Relaxed surfaces of Zr6O2N (Pnnm)

Miller indices refer to the conventional cell with roughly a = 5.2 Å, b = 5.7 Å, c = 9.9 Å. A slab's termination, or an adsorbate's site, needn't be the most stable one. Unless it was free, the lattice is the bulk crystal's, which may come from another functional.

A (100) slab with N3Zr30 beyond the crystal's formula (N8O10Zr60), relaxed in r2SCAN:
78
Lattice="9.8081 0 0 0 11.3289 0 0 0 27.9674" pbc="T T F"
O 6.503 8.503 7.835
Zr 6.511 6.634 8.737
Zr 8.197 9.315 8.731
Zr 9.802 1.031 8.843
Zr 1.562 3.768 8.779
Zr 8.269 3.761 8.797
Zr 0.032 6.644 8.84
Zr 1.56 9.414 8.791
Zr 4.94 9.413 8.827
Zr 3.324 0.986 8.872
Zr 6.513 0.999 8.916
Zr 4.84 3.725 8.896
Zr 3.272 6.567 8.911
N 0.012 2.845 10.103
N 9.806 8.511 10.079
Zr 1.655 1.989 11.318
Zr 8.171 1.99 11.33
Zr 6.481 4.701 11.307
Zr 8.171 7.637 11.302
Zr 1.65 7.66 11.321
Zr 3.303 10.39 11.334
Zr 6.498 10.384 11.326
Zr 4.907 1.831 11.44
Zr 0.001 4.68 11.383
Zr 3.304 4.709 11.362
Zr 4.908 7.495 11.379
Zr 0 10.352 11.357
N 4.902 0.016 12.687
O 3.304 2.804 12.702
O 6.511 2.81 12.689
N 4.905 5.683 12.67
O 3.308 8.478 12.678
O 6.511 8.472 12.657
Zr 3.255 0.908 14.011
Zr 6.563 0.904 13.995
Zr 0.009 0.99 14.013
Zr 1.657 3.736 13.975
Zr 8.15 3.742 13.967
Zr 4.915 3.83 13.971
Zr 3.255 6.579 13.988
Zr 6.571 6.57 13.961
Zr 0.017 6.663 13.987
Zr 1.67 9.401 13.991
Zr 8.169 9.409 13.954
Zr 4.918 9.488 13.95
N 9.807 2.845 15.28
O 1.609 5.643 15.277
O 8.209 5.646 15.256
N 0 8.517 15.283
O 1.606 11.304 15.299
O 8.212 11.301 15.285
Zr -0.001 4.665 16.522
Zr 1.592 1.885 16.64
Zr 4.907 1.856 16.609
Zr 8.206 1.891 16.635
Zr 3.262 4.823 16.637
Zr 6.556 4.824 16.637
Zr 1.579 7.536 16.649
Zr 4.903 7.511 16.57
Zr 8.208 7.543 16.59
Zr 0.008 10.326 16.577
Zr 6.557 10.489 16.645
Zr 3.271 10.47 16.652
N 4.903 0.012 17.882
N 4.916 5.677 17.855
Zr 1.605 3.833 19.046
Zr 8.184 9.398 19.048
Zr 0.034 0.912 19.137
Zr 8.223 3.817 19.09
Zr 4.903 3.866 19.12
Zr 9.747 6.561 19.061
Zr 4.933 9.471 19.115
Zr 3.292 0.817 19.228
Zr 6.461 0.916 19.176
Zr 3.369 6.595 19.162
Zr 6.469 6.602 19.176
Zr 1.61 9.465 19.224
O 1.599 0.004 20.127
